Relaxed structures from a DFT study of the aqueous equilibrium [Ni(NH2OH)2(H2O)4]²⁺ + NH2OH ⇌ [Ni(NH2OH)3(H2O)3]²⁺ + H2O; ligand, in any protonation state: hydroxylamine

They can include metastable forms and fragments. Learned potentials proposed many of the starting structures.

A dissolved species (15 H, 3 N, 1 Ni and 6 O atoms, charge +2, triplet), relaxed in B3LYP-D4 in a continuum of water:
25
pbc="F F F"
Ni 0.043 0.18 -0.122
N 1.671 0.503 1.181
O 2.143 -0.735 1.688
H 2.446 0.958 0.685
H 1.425 1.102 1.977
N -1.351 1.092 1.173
O -2.051 0.186 2.015
H -2.07 1.603 0.649
H -0.906 1.779 1.791
N -1.491 -0.275 -1.495
O -1.117 -1.346 -2.345
H -1.689 0.546 -2.08
H -2.366 -0.536 -1.026
O 1.396 -0.718 -1.484
O 0.362 2.036 -1.088
O -0.319 -1.641 0.927
H 2.841 -0.551 2.341
H -1.616 -0.676 1.845
H -1.799 -1.439 -3.035
H 1.987 -1.377 -1.083
H 0.839 -1.213 -2.115
H 1.11 2.006 -1.708
H 0.548 2.79 -0.505
H -0.536 -2.427 0.4
H 0.502 -1.847 1.416

A dissolved species (15 H, 3 N, 1 Ni and 6 O atoms, charge +2, triplet), relaxed in B3LYP-D4 in a continuum of water:
25
pbc="F F F"
Ni -0.119 0.38 -0.132
N -1.676 -0.961 -0.526
O -1.604 -2.088 0.329
H -1.623 -1.29 -1.497
H -2.595 -0.521 -0.401
N 1.297 -1.165 -0.318
O 1.33 -1.635 -1.656
H 1.069 -1.959 0.29
H 2.238 -0.841 -0.068
N -0.256 0.109 1.94
O 1.018 0.26 2.545
H -0.613 -0.826 2.167
H -0.895 0.796 2.355
O 0.05 0.748 -2.216
O 1.396 1.826 0.251
O -1.526 1.976 -0.008
H -2.334 -2.687 0.09
H 2.045 -2.292 -1.728
H 0.902 0.187 3.509
H 0.643 0.056 -2.565
H 0.475 1.593 -2.435
H 1.771 1.615 1.127
H 2.145 1.795 -0.366
H -1.084 2.831 0.128
H -2.054 2.092 -0.815

A dissolved species (15 H, 3 N, 1 Ni and 6 O atoms, charge +2, triplet), relaxed in B3LYP-D4 in a continuum of water:
25
pbc="F F F"
Ni -0.229 -0.282 -0.234
N 1.134 0.913 -1.283
O 1.395 2.12 -0.588
H 2.022 0.414 -1.405
H 0.785 1.151 -2.218
N 0.97 -0.193 1.491
O 2.226 -0.801 1.24
H 1.139 0.775 1.785
H 0.527 -0.682 2.277
N -1.367 1.365 0.376
O -1.918 1.14 1.663
H -0.793 2.215 0.413
H -2.137 1.537 -0.28
O -1.677 -1.508 0.732
O -1.436 -0.476 -1.981
O 0.801 -2.06 -0.767
H 2.041 2.628 -1.111
H 2.728 -0.813 2.075
H -2.488 1.899 1.881
H -2.082 -0.992 1.452
H -1.316 -2.307 1.149
H -2.066 -1.21 -1.896
H -0.953 -0.653 -2.805
H 1.055 -2.129 -1.701
H 1.637 -2.052 -0.264

A dissolved species (15 H, 3 N, 1 Ni and 6 O atoms, charge +2, triplet), relaxed in B3LYP-D4 in a continuum of water:
25
pbc="F F F"
Ni -0.262 -0.313 -0.166
N 1.66 0.506 -0.42
O 1.869 0.864 -1.776
H 1.792 1.347 0.152
H 2.383 -0.17 -0.151
N -0.225 0.086 1.891
O 0.848 -0.606 2.508
H -0.11 1.09 2.075
H -1.1 -0.212 2.337
N -1.151 1.524 -0.622
O -0.619 2.565 0.178
H -0.984 1.757 -1.608
H -2.168 1.498 -0.483
O -2.182 -1.23 -0.042
O 0.526 -2.24 0.263
O -0.282 -0.794 -2.237
H 2.796 1.147 -1.873
H 0.787 -0.461 3.469
H -1.05 3.395 -0.094
H -2.849 -0.741 0.467
H -2.138 -2.106 0.373
H 0.954 -2.185 1.137
H 1.218 -2.541 -0.349
H 0.546 -0.433 -2.606
H -0.26 -1.747 -2.422

A dissolved species (11 H, 3 N, 1 Ni and 4 O atoms, charge +2, singlet), relaxed in B3LYP-D4 in a continuum of water:
19
pbc="F F F"
Ni 0.027 0.065 0.201
N -1.537 1.189 0.396
O -2.202 1.516 -0.8
H -2.201 0.715 1.025
H -1.242 2.061 0.858
N -0.251 -0.146 -1.667
O 0.064 -1.41 -2.211
H -1.22 0.098 -1.923
H 0.358 0.51 -2.175
N 1.611 -1.033 0.108
O 2.596 -0.748 1.086
H 2.066 -1.041 -0.814
H 1.341 -2.008 0.299
O 0.302 0.306 2.1
H 1.184 -0.031 2.355
H 2.987 0.11 0.832
H -2.998 2.027 -0.565
H -0.543 -2.046 -1.79
H -0.341 -0.135 2.685

A dissolved species (11 H, 3 N, 1 Ni and 4 O atoms, charge +2, singlet), relaxed in B3LYP-D4 in a continuum of water:
19
pbc="F F F"
Ni -0.565 -0.131 0.123
N 2.233 -0.116 -0.037
O 1.118 -0.936 0.114
H 2.465 0.374 0.843
H 3.04 -0.7 -0.307
N -0.812 -0.81 1.918
O 0.205 -1.635 2.43
H -1.688 -1.347 1.952
H -0.921 -0.014 2.561
N -0.375 0.528 -1.684
O 0.757 1.363 -1.834
H -1.204 1.064 -1.972
H -0.28 -0.273 -2.324
O -2.368 0.538 0.272
H 2.063 0.59 -0.787
H 0.886 -1.606 1.712
H 0.915 1.483 -2.79
H -2.462 1.5 0.15
H -3.007 0.128 -0.339

A dissolved species (11 H, 3 N, 1 Ni and 4 O atoms, charge +2, singlet), relaxed in B3LYP-D4 in a continuum of water:
19
pbc="F F F"
Ni -0.165 0.219 0.015
N 0.069 -0.139 -1.871
O -0.819 0.608 -2.673
H -0.067 -1.137 -2.078
H 1.037 0.099 -2.13
N -0.486 0.632 1.873
O 0.056 -0.28 2.796
H -1.507 0.674 2.007
H -0.107 1.569 2.071
N 0.784 -1.367 0.485
O 1.493 -1.95 -0.581
H 0.111 -2.053 0.856
H 1.444 -1.146 1.243
O -1.142 1.824 -0.394
H -1.246 1.877 -1.369
H -0.152 0.051 3.69
H 1.867 -2.79 -0.255
H -0.723 2.658 -0.114
H -0.446 0.651 -3.573

A dissolved species (11 H, 3 N, 1 Ni and 4 O atoms, charge +2, singlet), relaxed in B3LYP-D4 in a continuum of water:
19
pbc="F F F"
Ni -0.14 0.241 0.009
N 0.243 -0.125 -1.852
O -0.533 0.674 -2.719
H 0.075 -1.112 -2.082
H 1.24 0.065 -2.024
N -0.582 0.667 1.839
O -0.456 -0.404 2.742
H -1.555 1.003 1.858
H 0.021 1.442 2.152
N 0.609 -1.433 0.532
O 1.483 -1.984 -0.425
H -0.164 -2.094 0.701
H 1.114 -1.321 1.421
O -0.926 1.929 -0.471
H -0.945 1.991 -1.451
H -0.634 -0.056 3.636
H 1.711 -2.883 -0.123
H -0.462 2.724 -0.151
H -0.099 0.678 -3.593

A dissolved species with 12 outer waters (39 H, 3 N, 1 Ni and 18 O atoms, charge +2, triplet), relaxed in B3LYP-D4 in a continuum of water:
61
pbc="F F F"
Ni 0.511 -0.62 0.599
N 2.419 0.208 0.276
O 2.577 0.784 -1.017
H 2.546 0.962 0.962
H 3.193 -0.451 0.414
N 0.668 -0.095 2.638
O 1.929 -0.505 3.145
H 0.578 0.916 2.782
H -0.064 -0.554 3.19
N -0.359 1.168 -0.047
O -0.547 2.164 0.95
H 0.206 1.582 -0.796
H -1.279 0.954 -0.446
O -1.488 -1.32 0.919
O 1.364 -2.49 1.197
O 0.293 -1.333 -1.39
H 3.13 1.608 -0.897
H 1.957 -0.279 4.091
H -1.142 2.849 0.531
H -1.954 -0.718 1.556
H -1.519 -2.236 1.273
H 1.998 -2.326 1.915
H 1.857 -2.956 0.463
H 1.149 -1.408 -1.873
H -0.065 -2.256 -1.379
O -4.179 1.714 0.262
H -5.085 2.059 0.275
H -3.603 2.463 -0.025
O -2.282 3.567 -0.484
H -1.988 3.361 -1.416
H -2.407 4.527 -0.437
O -0.427 -3.956 -1.266
H -1.061 -4.376 -1.866
H -0.754 -4.123 -0.352
O -0.938 -3.934 1.448
H -0.024 -3.594 1.586
H -1.096 -4.606 2.128
O 2.393 -3.777 -0.908
H 1.487 -4.015 -1.197
H 2.655 -3.05 -1.511
O -1.583 0.082 -2.949
H -2.331 -0.138 -2.339
H -0.825 -0.368 -2.517
O -1.473 2.799 -2.926
H -1.459 1.804 -2.934
H -0.562 3.068 -3.117
O -2.615 0.702 2.344
H -1.873 1.302 2.135
H -3.311 1.004 1.718
O -3.427 -0.63 -1.044
H -2.765 -0.978 -0.409
H -3.759 0.192 -0.617
O 3.732 3.1 -0.423
H 4.647 3.075 -0.103
H 3.174 3.195 0.387
O 2.819 -1.485 -2.508
H 2.926 -1.406 -3.468
H 2.961 -0.584 -2.137
O 2.013 2.965 1.709
H 1.075 2.798 1.464
H 1.985 3.599 2.442
